Relaxed structures: amorphous B67Al33 oxynitride with 32% N

A learned potential made each cell by melting and quenching, and DFT then relaxed it at 0 K.

A cell of the glass, with its volume free (Al15B29N18O39), relaxed in r2SCAN+rVV10:
101
Lattice="10.4061 0 0 0 10.4061 0 0 0 10.4061" pbc="T T T"
N 0.652 0.458 0.036
B 2.25 5.715 0.113
O 9.39 2.248 0.176
B 6.519 8.283 0.185
O 1.526 6.776 0.302
N 7.759 7.51 0.292
B 9.452 4.621 0.356
N 7.984 4.947 0.377
O 2.587 9.357 0.544
B 10.093 10.047 0.685
B 8.478 1.378 0.775
N 8.746 0.021 0.923
O 5.158 0.966 0.968
O 3.109 5.21 1.076
O 10.305 8.762 1.232
O 7.327 1.976 1.275
O 2.513 2.942 1.433
Al 1.555 8.141 1.352
O 6.338 8.983 1.374
O 10.111 4.53 1.558
Al 8.373 8.728 1.58
Al 3.684 10.285 1.685
B 6.181 1.439 1.783
N 6.031 4.477 1.775
B 7.391 4.944 1.814
B 3.156 4.134 1.889
B 1.97 2.012 2.421
O 2.519 0.852 2.575
B 9.541 4.806 2.787
N 8.21 5.282 2.917
B 5.267 4.235 2.997
O 2.102 7.984 2.969
N 4.247 9.229 3.039
O 5.899 1.567 3.087
O 0.879 2.506 3.082
N 3.854 4.062 3.123
Al 6.029 8.847 3.234
N 7.999 8.489 3.354
B 3.227 8.437 3.625
O 10.348 4.53 3.897
B 0.832 3.519 3.976
Al 7.699 6.661 4.018
O 5.933 7.265 4.086
O 5.907 4.198 4.264
B 5.752 1.14 4.372
B 8.922 8.49 4.472
O 9.414 7.159 4.643
O 6.303 10.302 4.648
O 1.768 3.478 5.028
Al 3.573 4.049 4.992
O 3.298 7.968 4.994
N 5.213 2.08 5.342
B 2.778 6.729 5.337
B 6.048 3.342 5.364
O 3.862 5.773 5.352
N 9.057 9.45 5.514
O 7.17 6.034 5.67
O 1.572 6.292 5.664
Al 5.424 6.651 5.657
Al 7.42 9.954 6.023
Al 10.278 6.519 6.071
B 7.776 4.933 6.252
N 6.896 3.752 6.434
B 10.09 9.186 6.54
N 9.175 5.039 6.586
Al 1.82 2.975 6.737
Al 4.143 1.74 6.839
O 2.32 1.264 6.913
N 3.558 3.551 6.927
O 0.433 10.317 6.869
O 10.331 7.972 7.052
O 7.206 0.923 7.196
N 6.331 9.199 7.32
B 9.66 3.979 7.374
B 1.593 0.154 7.522
N 5.308 6.907 7.502
O 0.7 3.978 7.629
B 6.073 0.137 7.686
Al 7.349 2.577 7.785
O 9.04 2.907 7.886
N 4.899 0.756 8.127
B 5.754 8.166 8.085
B 5.945 6.049 8.435
Al 3.735 4.366 8.545
O 2.053 9.96 8.623
O 7.283 6.124 8.756
B 0.913 4.095 9.153
O 2.191 5.03 9.247
O 5.243 5.094 9.197
O 6.382 2.67 9.323
O 5.672 8.31 9.509
O 10.156 4.758 9.614
Al 4.831 1.568 9.697
N 1.259 2.752 9.691
O 3.814 3.089 9.788
B 2.026 10.358 10.005
B 7.768 6.283 10.054
B 0.257 1.812 10.188
O 2.994 1.084 10.264
B 2.578 2.457 10.27
Al 6.303 4.079 10.377

A cell of the glass, with its volume free (Al14B30N18O39), relaxed in r2SCAN+rVV10:
101
Lattice="10.4023 0 0 0 10.4023 0 0 0 10.4023" pbc="T T T"
O 4.957 8.395 0.046
N 5.65 1.964 0.058
B 5.443 9.696 0.164
B 10.382 3.446 0.347
N 1.244 4.153 0.296
B 8.189 6.624 0.346
N 9.049 7.76 0.318
B 2.282 0.668 0.407
Al 2.85 3.485 0.796
O 1.475 6.534 0.838
O 2.76 1.806 0.917
N 4.385 6.221 1.045
B 0.86 9.25 0.989
B 4.852 7.56 1.166
O 5.041 0.004 1.257
B 5.213 1.376 1.308
O 9.971 2.663 1.348
O 7.177 6.661 1.269
O 1.835 10.123 1.33
B 9.131 8.452 1.587
B 6.921 7.872 1.971
N 0.086 8.645 2.105
B 8.877 2.503 2.197
O 8.283 1.308 2.268
O 3.57 4.261 2.296
B 4.29 5.482 2.287
Al 0.625 6.753 2.342
N 7.947 8.772 2.276
O 5.109 2.098 2.419
N 5.518 8.015 2.361
O 9.78 5.584 2.51
O 8.499 3.58 2.956
Al 7.852 10.346 3.223
B 9.179 4.72 3.398
Al 4.074 2.933 3.478
B 5.513 7.219 3.531
N 4.908 5.916 3.561
O 2.68 2.083 3.906
O 1.356 7.234 3.902
Al 0.384 9.095 3.932
O 6.395 0.225 4.11
B 1.671 1.313 4.27
O 9.313 10.107 4.281
N 1.874 10.177 4.265
O 6.312 7.725 4.56
O 9.182 4.948 4.73
B 5.272 5.104 4.73
B 3.144 10.085 4.66
O 0.528 1.808 4.761
N 4.79 3.774 4.924
B 1.147 7.173 5.284
B 5.798 10.384 5.26
N 4.267 10.341 5.367
Al 9.636 0.978 5.474
O 0.077 8.101 5.549
B 6.766 6.984 5.609
N 6.248 5.656 5.709
O 8.499 2.213 6.039
B 4.981 3.186 6.203
Al 9.161 3.96 6.163
O 1.9 6.593 6.2
B 3.791 0.894 6.42
N 6.563 10.184 6.505
O 4.562 1.972 6.647
N 7.529 7.746 6.679
B 6.65 4.753 6.765
Al 9.261 8.593 6.754
B 6.441 8.833 6.903
O 9.32 10.35 6.941
O 0.245 3.997 6.959
O 2.64 0.72 7.084
Al 7.785 1.003 7.231
O 5.743 3.812 7.168
O 5.213 8.305 7.327
N 7.937 4.773 7.405
Al 2.275 6.89 7.873
B 5.119 7.239 8.14
O 2.033 8.575 8.113
Al 7.973 6.497 8.188
B 2.329 1.3 8.334
O 9.478 7.738 8.343
O 3.968 6.503 8.419
O 2.081 2.601 8.495
Al 0.887 3.873 8.509
N 7.496 1.871 8.773
O 6.184 6.642 8.79
O 1.432 5.7 8.93
Al 7.943 3.714 9.028
B 1.657 9.41 9.094
N 2.219 0.323 9.405
O 9.718 3.519 9.517
B 6.556 1.222 9.596
B 9.893 8.137 9.646
O 6.324 10.208 9.635
O 6.344 4.232 9.819
Al 4.996 5.566 9.811
O 8.367 5.695 9.77
O 4.145 3.926 10.049
N 0.582 8.982 9.994
B 5.397 3.287 10.112
B 1.362 5.554 10.342

A cell of the glass, with its volume free (Al15B30N19O39), relaxed in r2SCAN+rVV10:
103
Lattice="10.3929 0 0 0 10.3929 0 0 0 10.3929" pbc="T T T"
Al 6.35 5.252 0.048
B 1.896 2.763 0.099
O 0.826 7.938 0.107
O 2.797 3.794 0.235
O 8.372 3.02 0.271
B 9.869 7.871 0.365
Al 9.86 3.869 0.463
O 8.048 5.814 0.523
O 4.716 10.015 0.637
N 3.112 6.059 0.787
B 3.461 7.451 0.75
O 0.775 2.803 0.879
O 5.617 5.078 1.599
B 4.139 9.49 1.76
N 9.595 7.732 1.87
N 4.061 8.082 1.939
O 8.322 0.477 1.994
O 9.585 4.674 2.193
Al 8.575 6.205 2.154
Al 3.162 5.381 2.53
O 3.316 10.293 2.508
B 5.783 5.944 2.637
Al 9.222 9.535 2.591
N 0.67 9.726 2.64
Al 0.847 7.895 2.926
B 1.152 0.483 2.981
B 3.213 1.073 3.132
N 7.045 6.509 3.061
O 2.304 6.931 3.192
N 1.858 1.603 3.313
B 9.627 3.795 3.305
B 3.78 7.442 3.256
N 2.903 3.81 3.43
Al 8.159 1.29 3.489
N 4.602 6.176 3.504
B 1.678 3.063 3.562
O 8.39 3.147 3.617
N 4.314 1.733 3.723
O 5.602 10.02 3.717
B 5.513 0.989 3.946
B 4.117 3.159 3.873
N 0.391 3.563 4.067
O 6.649 1.683 4.326
O 8.906 10.262 4.369
O 5.16 3.837 4.483
B 6.813 6.719 4.466
O 0.138 7.781 4.522
O 3.902 8.341 4.495
B 5.32 9.024 4.673
Al 6.929 3.526 4.87
N 6.355 7.956 5.095
Al 4.879 5.445 5.34
N 6.864 5.471 5.334
O 9.172 6.052 5.395
B 9.8 7.27 5.5
B 3.305 7.725 5.709
O 3.224 6.353 5.758
Al 0.098 3.668 5.942
Al 9.672 9.86 5.913
O 0.981 10.142 5.967
O 5.322 9.654 6.062
O 8.722 3.379 6.199
O 2.952 3.574 6.241
B 7.997 5.814 6.199
B 6.366 8.664 6.368
B 1.43 0.847 6.546
N 0.933 2.184 6.563
B 2.328 2.464 6.574
O 9.486 8.16 6.558
O 6.545 2.959 6.672
O 3.022 8.504 6.726
O 0.773 4.928 7.043
N 2.852 1.088 7.095
B 7.843 2.875 7.09
O 4.706 5.034 7.124
Al 2.844 5.152 7.117
Al 3.898 9.945 7.13
O 8.963 0.449 7.179
O 8.038 6.091 7.49
O 7.037 8.697 7.482
Al 5.361 3.613 7.924
Al 8.401 7.74 7.979
B 9.168 1.198 8.25
O 8.197 2.321 8.347
B 3.142 1.723 8.521
O 4.2 2.51 8.538
B 0.897 4.977 8.491
O 4.498 10.024 8.71
N 2.24 5.344 8.825
O 1.281 9.778 9.119
O 10.113 1.169 9.201
B 1.021 0.706 9.32
N 6.502 3.886 9.29
O 10.293 4.667 9.361
N 2.103 1.662 9.542
B 7.612 3.127 9.591
O 6.43 6.929 9.772
N 8.815 7.847 9.776
B 1.776 8.687 9.832
B 4.167 9.485 9.88
N 3.154 8.407 10.045
B 2.722 5.126 10.176
B 7.72 6.994 10.161

A cell of the glass, with its volume free (Al14B30N18O39), relaxed in r2SCAN+rVV10:
101
Lattice="10.4875 0 0 0 10.4875 0 0 0 10.4875" pbc="T T T"
O 6.702 2.508 0.289
N 10.018 5.021 0.733
Al 4.311 10.19 0.669
B 10.43 10.401 0.728
O 6.01 0.225 0.922
B 3.292 7.395 0.863
B 6.683 1.354 1.065
Al 1.385 5.13 1.115
Al 7.081 4.057 1.184
O 3.707 8.631 1.228
O 2.025 6.919 1.496
N 0.574 9.873 1.746
O 5.683 4.538 2.01
B 9.521 4.586 2.017
O 7.319 8.606 2.133
O 7.499 1.354 2.188
O 8.508 3.639 2.163
O 3.884 0.426 2.315
Al 1.191 8.259 2.458
N 1.65 4.069 2.662
O 8.196 6.483 2.651
O 0.124 1.969 2.8
B 1.297 2.73 2.845
Al 7.171 10.163 2.842
B 3.646 1.652 2.872
O 4.483 2.715 2.911
B 4.827 4.075 2.945
B 7.51 7.633 3.026
B 9.512 6.535 3.081
O 2.266 1.745 3.233
Al 8.851 2.04 3.207
N 10.091 5.223 3.202
O 10.21 7.672 3.18
Al 1.108 0.275 3.331
B 0.971 5.042 3.522
O 2.134 9.25 3.606
O 8.675 0.145 3.764
Al 3.9 9.512 3.768
O 5.767 10.122 3.849
N 4.343 4.998 3.985
B 4.421 6.376 3.953
N 4.622 7.68 4.086
O 1.602 5.904 4.36
N 7.184 7.723 4.458
O 8.93 2.684 4.788
B 9.349 10.084 4.836
O 0.165 0.193 4.948
B 5.419 0.424 4.983
B 5.85 7.917 4.988
N 3.996 0.312 5.132
O 7.936 4.765 5.309
B 4.008 4.512 5.381
B 8.826 3.756 5.54
B 8.201 7.942 5.529
O 6.328 1.143 5.644
B 1.776 5.794 5.743
N 9.009 9.068 5.727
N 4.866 3.586 6.07
N 3.011 5.175 6.15
B 7.473 5.758 6.133
O 1.949 0.966 6.203
B 0.681 0.546 6.313
B 3.314 0.763 6.326
O 5.659 8.242 6.269
O 6.204 5.612 6.615
O 0.826 6.185 6.602
N 8.214 6.906 6.621
O 9.641 3.916 6.681
B 5.794 4.309 6.808
Al 5.548 1.99 6.976
N 10.334 0.458 7.423
N 4.045 1.078 7.522
Al 9.945 6.699 7.497
B 3.135 4.756 7.552
Al 9.262 9.446 7.611
Al 6.684 7.919 7.672
O 6.481 3.534 7.755
O 2.275 3.752 7.943
B 9.472 3.915 7.993
N 7.538 9.42 8.243
O 6.689 1.248 8.414
O 10.095 8.12 8.383
N 3.968 5.386 8.53
B 6.552 10.329 8.557
O 9.058 2.789 8.715
O 9.631 5.122 8.712
B 4.138 0.386 8.762
Al 10.395 1.463 8.889
O 5.873 7.077 8.936
O 5.238 9.97 8.978
Al 7.291 2.753 9.078
B 4.726 6.496 9.179
B 1.909 3.515 9.257
O 1.068 2.514 9.551
B 3.31 5.354 9.824
O 3.39 0.492 9.903
B 9.166 4.967 10.105
O 7.822 4.632 10.168
O 9.797 0.512 10.284
N 2.336 4.464 10.257
N 3.892 6.536 10.428

A cell of the glass, with its volume free (Al15B30N19O39), relaxed in r2SCAN+rVV10:
103
Lattice="10.4509 0 0 0 10.4509 0 0 0 10.4509" pbc="T T T"
O 0.821 8.581 0.116
B 2.046 9.119 0.183
B 9.336 0.683 0.305
O 6.442 6.656 0.289
O 9.074 6.999 0.325
O 1.151 5.231 0.466
O 6.542 1.569 0.614
N 3.797 6.378 0.637
B 7.879 9.356 0.57
Al 6.943 5.111 0.997
N 9.131 9.983 0.978
B 1.648 4.146 1.055
O 1.389 2.86 1.249
O 2.906 8.773 1.285
B 4.114 5.078 1.368
B 3.452 7.481 1.537
O 7.121 8.835 1.477
O 5.356 4.632 1.6
B 9.05 6.819 1.671
O 3.024 4.332 1.8
O 3.664 1.238 1.908
B 9.94 9.154 1.925
Al 5.56 1.129 1.961
N 8.332 5.616 2.208
Al 2.681 2.606 2.493
B 6.151 8.724 2.472
O 0.527 9.853 2.468
N 9.518 7.896 2.555
N 5.315 9.843 2.596
Al 3.536 10.037 2.591
O 3.646 7.361 2.865
O 10.103 3.938 3.045
B 8.904 4.628 3.2
N 6.094 7.438 3.202
O 6.055 2.209 3.256
B 4.8 7.12 3.594
B 1.026 9.489 3.694
O 3.876 2.907 3.936
Al 7.506 6.346 3.876
O 1.489 2.657 3.974
N 2.327 9.97 3.976
B 5.274 2.902 4.055
B 0.204 3.236 4.103
B 9.544 7.948 4.087
N 8.142 4.631 4.377
N 0.218 8.744 4.637
N 4.474 6.59 4.908
N 8.6 7.346 4.937
O 5.742 3.695 5.101
B 3.377 5.826 5.147
B 2.435 10.29 5.332
Al 2.778 2.78 5.351
N 9.957 3.177 5.358
N 2.427 4.991 5.42
B 8.726 4.008 5.53
O 4.788 8.952 5.54
O 3.261 0.905 5.733
B 4.655 7.663 5.936
B 0.633 8.756 6.003
Al 4.773 0.056 6.308
B 5.171 3.931 6.284
O 1.71 9.61 6.327
O 6.068 1.174 6.445
B 1.526 4.653 6.472
B 0.131 2.731 6.605
O 4.069 3.238 6.704
N 1.521 3.182 6.803
O 8.369 4.242 6.801
Al 8.662 7.514 6.758
O 5.717 4.97 7.074
O 0.763 5.561 7.139
N 0.077 7.963 7.137
N 4.52 7.224 7.261
O 7.779 8.965 7.256
O 9.912 2.01 7.529
B 6.672 1.468 7.596
B 1.018 6.855 7.559
B 5.026 6.033 7.794
O 4.198 10.05 7.916
Al 2.909 3.079 8.12
Al 7.318 4.604 8.095
O 7.916 6.431 8.104
O 6.801 2.7 8.211
B 7.545 9.643 8.355
O 7.162 0.489 8.466
N 1.989 7.251 8.524
Al 3.688 8.357 8.506
B 9.896 1.197 8.625
O 10.324 10.382 8.572
B 3.313 0.272 8.803
Al 0.842 8.938 8.751
O 3.214 1.586 8.868
O 2.905 4.471 9.026
O 5.164 5.79 9.103
N 2.519 9.722 9.445
O 7.684 8.984 9.632
Al 7.768 7.158 9.687
Al 2.314 5.875 9.768
O 4.851 8.128 9.774
N 9.22 1.675 9.878
Al 7.452 2.414 9.901
O 7.489 4.238 9.964
B 5.088 6.826 10.148

A cell of the glass, with its volume free (Al15B29N18O39), relaxed in r2SCAN+rVV10:
101
Lattice="10.2114 0 0 0 10.2114 0 0 0 10.2114" pbc="T T T"
Al 8.828 5.944 0.015
O 1.24 8.229 0.103
B 1.149 1.284 0.2
N 7.801 2.911 0.154
B 5.686 5.444 0.193
O 7.946 10.179 0.304
N 0.188 4.874 0.367
B 6.858 9.428 0.492
Al 9.609 3.211 0.694
N 2.727 5.331 0.938
O 1.75 1.877 1.233
B 6.961 3.129 1.178
O 6.968 8.245 1.225
B 1.282 5.059 1.296
O 5.153 5.861 1.394
B 1.681 8.26 1.473
O 2.77 9.062 1.52
B 3.862 5.567 1.83
O 8.748 6.745 1.76
B 8.076 7.964 1.938
N 6.401 3.326 2.356
B 3.825 9.205 2.369
O 9.342 3.145 2.493
O 1.062 7.636 2.453
N 4.288 0.321 2.596
Al 2.751 1.377 2.613
N 0.911 4.932 2.785
O 7.737 0.882 2.898
O 8.611 8.79 2.888
Al 10.038 6.587 3.088
O 4.233 8.078 3.056
O 3.297 2.953 3.228
O 3.87 5.262 3.187
B 0.171 3.708 3.264
Al 4.906 3.693 3.313
Al 7.801 2.552 3.424
B 8.489 10.087 3.366
B 5.154 0.415 3.68
O 1.782 0.611 3.783
Al 2.387 4.396 3.833
B 5.012 8.234 4.165
N 5.773 9.458 4.306
O 5.31 1.643 4.374
N 0.588 3.067 4.44
O 9.269 0.142 4.475
O 9.127 6.514 4.562
Al 0.535 1.172 4.759
O 7.781 3.206 5.004
O 5.14 3.78 5.111
O 4.938 7.365 5.201
B 4.827 2.425 5.427
O 2.031 4.693 5.508
B 8.212 6.866 5.517
B 0.941 3.905 5.633
B 6.081 9.807 5.637
Al 6.759 4.296 5.845
N 6.975 6.12 5.792
O 0.715 9.346 6.01
B 5.634 6.616 6.113
O 7.29 0.139 6.208
Al 9.188 9.826 6.264
O 10.033 1.387 6.417
O 8.469 8.009 6.356
N 4.198 2.004 6.613
B 3.965 0.552 6.715
N 5.195 9.978 6.738
O 2.743 0.026 6.819
N 0.059 3.797 6.784
B 1.661 9.424 6.91
B 9.625 2.543 7.022
B 6.383 0.401 7.3
O 0.396 6.133 7.329
N 4.844 6.173 7.276
B 9.947 4.996 7.525
N 6.158 4.002 7.669
O 8.634 2.436 7.977
Al 5.103 2.533 8.143
B 5.241 5.081 8.081
B 3.867 6.913 8.121
O 1.5 8.688 8.134
O 8.945 9.837 8.083
Al 8.299 8.181 8.175
O 8.863 4.987 8.438
N 6.492 1.132 8.475
O 6.618 8.033 8.547
O 4.214 8.15 8.632
Al 7.644 3.8 8.741
Al 0.952 6.962 8.745
N 2.705 6.293 8.765
B 5.468 8.564 9.043
Al 8.412 1.012 9.173
O 9.362 7.335 9.277
B 1.553 9.239 9.411
B 5.43 0.729 9.491
N 4.682 4.976 9.455
O 1.718 0.32 9.612
O 4.496 1.71 9.598
B 3.276 5.482 9.744
O 10.075 1.697 10.07
O 7.037 5.437 10.099
N 5.546 9.624 10.068
